Relaxed surfaces of YPdIn (P-62m)

Miller indices refer to the conventional cell with roughly a = 7.7 Å, c = 3.8 Å. A slab's termination, or an adsorbate's site, needn't be the most stable one. Unless it was free, the lattice is the bulk crystal's, which may come from another functional.

A (11-21) slab (12 In, 12 Pd and 12 Y atoms), relaxed in RPBE with the first 18 atoms held:
36
Lattice="8.7289 0 0 -1.7755 8.5464 0 0 0 24.9402" pbc="T T F"
Pd 6.134 3.743 6.644
Pd 2.417 6.767 6.644
Y 4.521 1.175 6.86
Y 0.231 4.665 6.86
In 7.838 1.489 6.968
In -0.136 7.977 6.968
Y 5.472 6.726 7.383
In 3.468 4.262 7.562
Pd 1.71 2.102 7.745
Pd 6.09 0.333 9.154
Pd -0.913 6.031 9.154
Y 6.301 3.38 9.411
Y 2.027 6.857 9.411
In 3.5 1.51 9.871
In 0.766 3.734 9.871
Y 0.301 0.371 10.018
Pd 3.452 4.243 10.532
In 5.226 6.424 10.475
Pd 7.842 2.471 11.938
Pd 0.825 8.18 11.938
Y 5.538 0.457 12.181
Y -0.679 5.515 12.181
In 5.266 3.651 12.606
In 2.504 5.899 12.606
Y 2.073 2.548 12.718
In 6.945 8.536 13.189
Pd 5.192 6.382 13.267
Pd 4.349 1.772 14.682
Pd 0.85 4.618 14.682
Y 7.349 2.575 14.854
Y 1.026 7.719 14.854
Y 3.788 4.656 15.339
In 6.979 5.812 15.526
In 4.271 8.016 15.526
Pd 0.055 0.067 15.92
In 1.769 2.174 16.009

A (11-21) slab (12 In, 12 Pd and 12 Y atoms), relaxed in RPBE with the first 18 atoms held:
36
Lattice="8.7289 0 0 -1.7755 8.5464 0 0 0 24.9402" pbc="T T F"
In 1.745 2.145 6.393
Pd 0.032 0.039 6.492
In 6.969 5.784 6.917
In 4.246 8 6.917
Y 3.765 4.628 7.084
Y 7.322 2.557 7.588
Y 1.014 7.689 7.588
Pd 4.324 1.742 7.753
Pd 0.826 4.588 7.753
Pd 5.178 6.364 9.154
In 6.952 8.545 9.211
Y 2.027 2.492 9.668
In 5.226 3.631 9.815
In 2.492 5.856 9.815
Y 5.529 0.432 10.275
Y -0.702 5.501 10.275
Pd 7.816 2.455 10.532
Pd 0.813 8.152 10.532
Pd 3.446 4.235 11.93
In 5.201 6.393 11.933
Y 0.287 0.352 12.451
In 3.461 1.513 12.537
In 0.777 3.696 12.537
Y 6.291 3.357 13.023
Y 2.007 6.842 13.023
Pd 6.065 0.309 13.301
Pd -0.931 6.001 13.301
Pd 1.683 2.069 14.695
In 3.444 4.233 14.887
Y 5.445 6.693 15.042
In 7.808 1.461 15.483
In -0.158 7.942 15.483
Y 4.49 1.153 15.571
Y 0.216 4.631 15.571
Pd 6.113 3.72 15.798
Pd 2.399 6.742 15.798

A (11-21) slab with O added as an adsorbate (12 In, 1 O, 12 Pd and 12 Y atoms), relaxed in RPBE with the first 18 atoms held:
37
Lattice="8.7289 0 0 -1.7755 8.5464 0 0 0 24.9402" pbc="T T F"
Pd 6.134 3.743 6.644
Pd 2.417 6.767 6.644
Y 4.521 1.175 6.86
Y 0.231 4.665 6.86
In 7.838 1.489 6.968
In -0.136 7.977 6.968
Y 5.472 6.726 7.383
In 3.468 4.262 7.562
Pd 1.71 2.102 7.745
Pd 6.09 0.333 9.154
Pd -0.913 6.031 9.154
Y 6.301 3.38 9.411
Y 2.027 6.857 9.411
In 3.5 1.51 9.871
In 0.766 3.734 9.871
Y 0.301 0.371 10.018
Pd 3.452 4.243 10.532
In 5.226 6.424 10.475
Pd 7.861 2.491 11.933
Pd 0.845 8.182 11.969
Y 5.568 0.455 12.157
Y -0.656 5.513 12.194
In 5.27 3.628 12.575
Y 2.07 2.562 12.709
In 2.581 5.889 12.666
In 8.7 0.07 13.202
Pd 5.299 6.343 13.309
Pd 4.273 1.631 14.559
Pd 0.834 4.592 14.64
Y 1.032 7.685 14.855
Y 7.18 2.649 15.083
Y 4.076 4.536 15.485
In 4.279 7.962 15.474
In 7.176 5.913 15.592
Pd 0.028 0.096 15.937
In 1.74 2.179 15.957
O 5.976 4.025 16.208

A (11-21) slab with O added as an adsorbate (12 In, 1 O, 12 Pd and 12 Y atoms), relaxed in RPBE with the first 18 atoms held:
37
Lattice="8.7289 0 0 -1.7755 8.5464 0 0 0 24.9402" pbc="T T F"
In 1.745 2.145 6.393
Pd 0.032 0.039 6.492
In 6.969 5.784 6.917
In 4.246 8 6.917
Y 3.765 4.628 7.084
Y 7.322 2.557 7.588
Y 1.014 7.689 7.588
Pd 4.324 1.742 7.753
Pd 0.826 4.588 7.753
Pd 5.178 6.364 9.154
In 6.952 8.545 9.211
Y 2.027 2.492 9.668
In 5.226 3.631 9.815
In 2.492 5.856 9.815
Y 5.529 0.432 10.275
Y -0.702 5.501 10.275
Pd 7.816 2.455 10.532
Pd 0.813 8.152 10.532
Pd 3.435 4.227 11.927
In 5.189 6.413 12.015
Y 0.319 0.329 12.421
In 0.768 3.679 12.542
In 3.492 1.497 12.567
Y 6.248 3.416 12.992
Y 2.017 6.82 13.026
Pd 6.118 0.383 13.196
Pd -0.934 6.012 13.26
Pd 1.804 2.108 14.698
In 3.489 4.275 14.901
In 7.913 1.65 15.251
Y 5.333 6.916 15.331
In -0.11 7.987 15.391
Y 0.219 4.721 15.549
Y 4.71 1.052 15.728
Pd 6.137 3.795 15.755
Pd 2.295 6.623 15.85
O 4.16 8.133 16.559
